Relaxed surfaces of Mg4Be6P6O25 (P23)

Miller indices refer to the conventional cell with roughly a = 7.8 Å. A slab's termination, or an adsorbate's site, needn't be the most stable one. Unless it was free, the lattice is the bulk crystal's, which may come from another functional.

A (211) slab (24 Be, 16 Mg, 100 O and 24 P atoms), relaxed in r2SCAN with the first 65 atoms held:
164
Lattice="11.2012 0 0 0 13.7187 0 0 0 28.0958" pbc="T T F"
O 1.505 2.681 11.517
O 9.654 2.75 11.542
O 9.695 9.498 11.622
O 1.552 9.573 11.649
O 8.694 4.925 12.106
O 2.461 5 12.133
P 2.8 10.275 12.134
Be 8.401 10.269 12.125
O 5.601 0 12.153
Mg 5.601 2.102 12.153
Be 2.8 3.45 12.182
P 8.401 3.443 12.172
O 2.599 11.827 12.158
O 8.645 11.896 12.182
O 0.042 5.208 12.41
O 11.155 12.033 12.518
O 1.587 0.427 12.678
O 9.614 0.353 12.731
O 9.704 7.323 12.736
O 1.497 7.254 12.785
Be 1.375 12.596 12.947
P 1.417 5.703 12.971
Be 9.776 5.696 12.976
P 9.818 12.589 12.952
O 8.108 2.887 13.548
O 3.139 2.887 13.627
O 3.002 9.781 13.605
O 8.157 9.781 13.678
O 5.558 3.079 13.916
O 5.646 10.052 13.919
Mg 5.601 13.018 14.135
Mg 1.717 8.445 14.396
Mg 9.485 8.445 14.396
O 1.506 5.479 14.464
O 9.649 5.479 14.544
O 1.547 12.225 14.542
O 9.696 12.225 14.469
P 4.184 3.443 14.569
Be 7.026 3.45 14.564
Be 4.225 10.269 14.593
P 6.984 10.275 14.588
O 7.106 11.827 14.751
O 4.053 11.896 14.775
O 4.094 4.925 14.856
O 7.153 5 14.882
O 3.094 0.353 15.34
O 8.062 0.427 15.366
Be 2.8 5.696 15.358
P 8.401 5.703 15.368
O 3.044 7.323 15.416
O 8.199 7.254 15.391
O 0 9.146 15.387
Mg 0 11.248 15.387
P 2.8 12.589 15.406
Be 8.401 12.596 15.415
O 5.643 0.635 15.644
O 5.555 7.46 15.752
O 7.188 9.573 15.912
O 7.097 2.681 16.018
O 4.104 2.75 15.969
O 4.013 9.498 15.965
Be 4.176 1.123 16.209
P 7.017 1.13 16.205
P 4.217 8.016 16.186
Be 6.976 8.023 16.181
O 4.023 11.302 7.048
O 5.774 5.441 7.377
O 8.364 5.334 7.499
O 7.93 0.37 7.948
O 5.448 13.213 7.907
O 3.008 13.525 7.915
O 1.488 7.586 7.998
Mg 5.281 8.457 8.042
P 4.104 12.443 7.975
Mg 9.571 3.873 8.235
Be 4.491 5.566 8.232
P 7.067 5.701 8.175
O 3.943 7.025 8.211
O 10.054 1.783 8.278
Be 6.867 13.059 8.276
O 6.997 7.32 8.367
P 8.707 1.365 8.8
O 3.097 2.391 8.833
P 2.722 7.835 8.83
O 3.346 9.234 8.801
Be 2.763 0.914 8.897
O 8.006 2.757 8.886
O 8.097 9.655 8.938
Mg 0.41 6.459 9.182
Be 8.041 8.12 9.194
O 5.695 9.952 9.191
O 5.533 2.701 9.319
O 3.884 4.654 9.257
O 10.926 4.729 9.27
O 6.928 5.046 9.544
O 4.024 11.914 9.513
O 7.196 11.994 9.481
P 4.128 3.19 9.615
Be 6.871 3.45 9.738
Be 4.153 10.328 9.72
P 7.058 10.457 9.715
O 8.667 0.711 10.258
O 2.418 7.348 10.254
O 2.524 0.553 10.438
O 8.765 7.481 10.359
O 0.056 0.878 10.697
O 11.165 7.686 10.695
Mg 11.198 3.85 10.929
O 4.03 3.01 11.182
O 7.115 10.207 11.205
Mg 3.894 12.98 11.17
Mg 7.415 13.137 11.2
Be 9.836 1.143 11.336
O 7.137 3.075 11.329
Be 1.433 8.024 11.332
P 9.803 8.021 11.338
O 4.029 10.03 11.288
P 1.386 1.13 11.358
O 8.608 5.223 16.84
O 2.504 11.995 16.756
O 2.511 5.218 16.926
O 8.69 12.012 16.857
O 11.104 12.21 17.129
O 0.02 5.817 17.151
Mg 11.1 8.187 17.397
O 7.146 0.878 17.696
Mg 3.945 3.806 17.664
Mg 7.316 3.853 17.677
O 4.118 7.716 17.747
O 7.1 7.89 17.748
Be 1.381 12.595 17.703
O 4.025 0.969 17.818
P 1.382 5.757 17.831
Be 9.75 5.687 17.906
P 9.731 12.473 17.862
O 1.553 0.408 18.045
O 5.604 4.666 18.14
O 1.597 7.299 18.121
O 9.503 7.321 18.206
O 9.648 0.21 18.277
Be 8.521 1.22 18.352
Be 2.825 8.162 18.483
Mg 5.894 6.494 18.551
P 2.771 1.067 18.687
O 8.641 2.702 18.695
O 2.537 2.641 18.786
P 8.176 7.837 18.878
O 1.561 11.683 19.009
O 1.46 4.968 19.117
O 0.068 9.592 19.114
O 9.667 11.632 19.138
Be 1.22 3.408 19.175
O 9.647 4.872 19.192
O 11.077 2.814 19.347
O 2.544 9.388 19.305
Be 9.763 10.144 19.342
O 8.561 9.223 19.401
P 9.686 3.424 19.717
P 1.37 10.297 19.674
O 7.486 6.913 19.843
O 2.94 0.476 20.097
Mg 1.989 12.637 20.646
O 9.289 3.205 21.107
O 1.363 10.725 21.132

A (111) slab (18 Be, 12 Mg, 75 O and 18 P atoms), relaxed in r2SCAN with the first 50 atoms held:
123
Lattice="11.2012 0 0 5.6006 9.7006 0 0 0 27.9693" pbc="T T F"
O 3.002 0.005 11.663
O 8.157 0.029 11.733
O 1.547 2.622 11.733
O 9.696 2.597 11.663
O 7.097 7.049 11.733
O 4.104 7.099 11.663
O 5.646 0.365 11.869
O 3.094 4.628 11.869
O 8.062 4.707 11.869
O 7.106 2.316 12.062
O 4.053 2.389 12.062
O 5.643 4.996 12.062
Be 4.225 0.794 12.432
P 6.984 0.799 12.426
P 2.8 3.253 12.426
Be 8.401 3.262 12.432
Be 4.176 5.644 12.432
P 7.017 5.649 12.426
Mg 11.201 1.982 12.855
Mg 7.317 8.71 12.855
Mg 15.085 8.71 12.855
O 0 0 13.555
O 7.188 0.578 13.908
O 2.507 3.187 13.908
O 7.107 5.936 13.908
O 4.013 0.525 13.983
O 8.74 3.213 13.983
O 4.049 5.963 13.983
O 11.159 3.491 14.191
O 13.8 7.918 14.191
O 8.645 7.992 14.191
O 9.695 5.545 14.462
O 12.753 5.624 14.462
O 11.155 8.233 14.462
P 9.784 4.051 14.685
Be 12.626 4.056 14.678
Be 8.401 6.438 14.678
P 14.002 6.448 14.685
P 9.818 8.902 14.685
Be 12.577 8.906 14.678
Mg 0 0 15.658
O 9.704 3.865 16.236
O 14.203 6.472 16.236
O 9.696 9.064 16.236
O 12.698 3.816 16.306
O 8.157 6.496 16.306
O 12.749 9.089 16.306
O 8.694 1.395 16.442
O 2.461 1.474 16.442
O 5.646 6.832 16.442
O 6.983 0.823 7.016
O 2.822 3.241 7.016
O 6.997 5.636 7.016
O 11.478 3.583 7.384
O 9.469 5.38 7.42
O 13.01 5.51 7.42
O 8.565 7.67 7.384
O 13.561 8.149 7.384
O 11.126 8.511 7.42
P 12.903 4.017 7.7
P 8.229 6.219 7.7
P 12.473 9.166 7.7
Be 10.264 4.265 8.022
Be 13.577 6.756 8.022
Be 9.763 8.38 8.022
Mg 7.026 1.895 8.612
Mg 3.73 2.669 8.611
Mg 6.048 5.136 8.612
O 5.601 3.234 9.196
O 13.175 3.706 9.241
O 7.824 6.139 9.241
O 12.606 9.556 9.241
O 9.761 3.811 9.424
O 14.222 6.547 9.424
O 9.622 9.043 9.424
O 2.634 1.355 9.608
O 8.712 1.604 9.607
O 5.457 6.742 9.608
O 11.219 1.79 9.9
O 7.142 8.79 9.9
O 15.243 8.821 9.901
Be 8.372 0.042 10.065
Be 1.451 2.429 10.064
P 9.89 2.474 10.113
Be 6.98 7.229 10.065
P 15.316 7.328 10.113
P 8.399 9.6 10.113
Mg 5.601 3.234 11.206
O 11.221 1.774 16.738
O 7.095 8.773 16.667
O 15.251 8.844 16.757
Be 2.825 0.014 16.983
P 8.384 0.026 17.019
P 1.415 2.409 17.016
P 6.999 7.246 16.984
Be 9.707 2.484 17.064
Be 4.2 7.202 17.086
Mg 9.334 5.36 17.461
Mg 11.125 8.45 17.495
Mg 13.624 5.187 17.578
O 7.342 4.327 17.933
O 10.338 6.832 18.237
O 8.036 0.068 18.499
O 1.614 2.652 18.503
O 9.452 3.114 18.547
O 14.926 6.62 18.487
O 7.247 6.978 18.506
O 8.766 9.495 18.512
O 5.539 0.329 18.944
P 8.081 3.569 19.086
O 3.288 4.376 19.144
Be 6.865 5.445 19.108
Be 6.959 0.981 19.15
Be 2.908 2.912 19.363
Mg 9.027 7.499 19.508
P 4.101 0.361 19.62
O 7.273 2.39 19.623
O 5.512 5.377 19.769
P 4.032 5.707 19.751
O 3.743 1.79 19.981
O 8.178 4.795 20.034
O 9.626 9.002 20.689
O 14.599 6.151 20.984

A (110) slab (12 Be, 8 Mg, 50 O and 12 P atoms), relaxed in r2SCAN with the first 29 atoms held:
82
Lattice="7.9205 0 0 0 11.2012 0 0 0 25.5212" pbc="T T F"
Mg 1.214 0 11.044
O 7.245 5.555 11.173
O 6.832 8.199 11.213
O 2.805 8.694 11.209
O 3.217 0.042 11.264
P 3.96 1.417 11.344
O 2.87 2.461 11.254
O 6.892 3.044 11.256
Be 3.96 9.776 11.336
P 0 4.217 11.377
Be 0 6.976 11.385
O 4.704 1.497 12.718
O 0.675 4.013 12.715
O 0 0 12.761
Mg 6.707 1.717 12.761
O 0.675 7.188 12.806
Mg 6.707 9.485 12.761
O 4.704 9.704 12.803
Be 0 4.225 14.136
P 0 6.984 14.144
Be 3.96 1.425 14.186
P 3.96 9.784 14.177
O 2.805 2.507 14.313
O 6.832 3.002 14.308
O 7.245 5.646 14.348
O 6.892 8.157 14.266
O 2.87 8.74 14.267
O 3.217 11.159 14.257
Mg 1.214 0 14.477
O 0.522 2.333 7.068
O 4.846 3.934 7.055
Mg 6.706 3.401 7.173
O 7.816 0.023 7.928
P 0.165 1.485 8.279
P 4.148 4.165 8.391
O 3.491 5.631 8.395
O 2.89 3.33 8.635
Be 0.005 9.896 8.626
O 6.774 2.194 8.722
O 2.872 8.101 8.713
O 6.884 8.826 8.71
Be 3.996 7.035 8.785
Mg 1.619 5.491 9.079
O 1.142 1.466 9.505
O 5.163 4.06 9.513
O 5.273 7.197 9.519
O 1.161 9.686 9.681
Be 2.078 2.795 9.925
P 6 8.477 9.914
Be 5.928 2.73 9.982
P 2.032 8.405 9.957
O 1.134 7.143 10.124
O 1.034 4.044 10.204
O 5.097 9.651 10.234
O 5.02 1.482 10.278
O 5.13 1.53 15.221
O 5.074 9.758 15.178
O 1.12 4.065 15.337
O 1.068 7.125 15.255
P 1.999 2.818 15.561
P 5.958 2.75 15.607
Be 2.04 8.4 15.633
Be 5.882 8.425 15.564
O 1.114 1.532 15.792
O 4.999 7.156 15.818
O 5.163 4.002 15.898
O 1.054 9.729 15.916
Be 3.907 4.241 16.693
Mg 1.345 5.733 16.714
Be 7.846 1.322 16.845
O 6.844 2.446 16.799
O 2.841 3.095 16.793
O 6.768 8.832 16.783
O 2.888 7.994 16.894
O 3.371 5.626 17.019
P 4.095 7.061 17.05
P 0.073 9.693 17.182
O 7.581 11.159 17.358
O 0.015 5.956 17.984
O 4.897 7.217 18.316
Mg 6.887 7.471 18.302
O 0.546 9.011 18.422
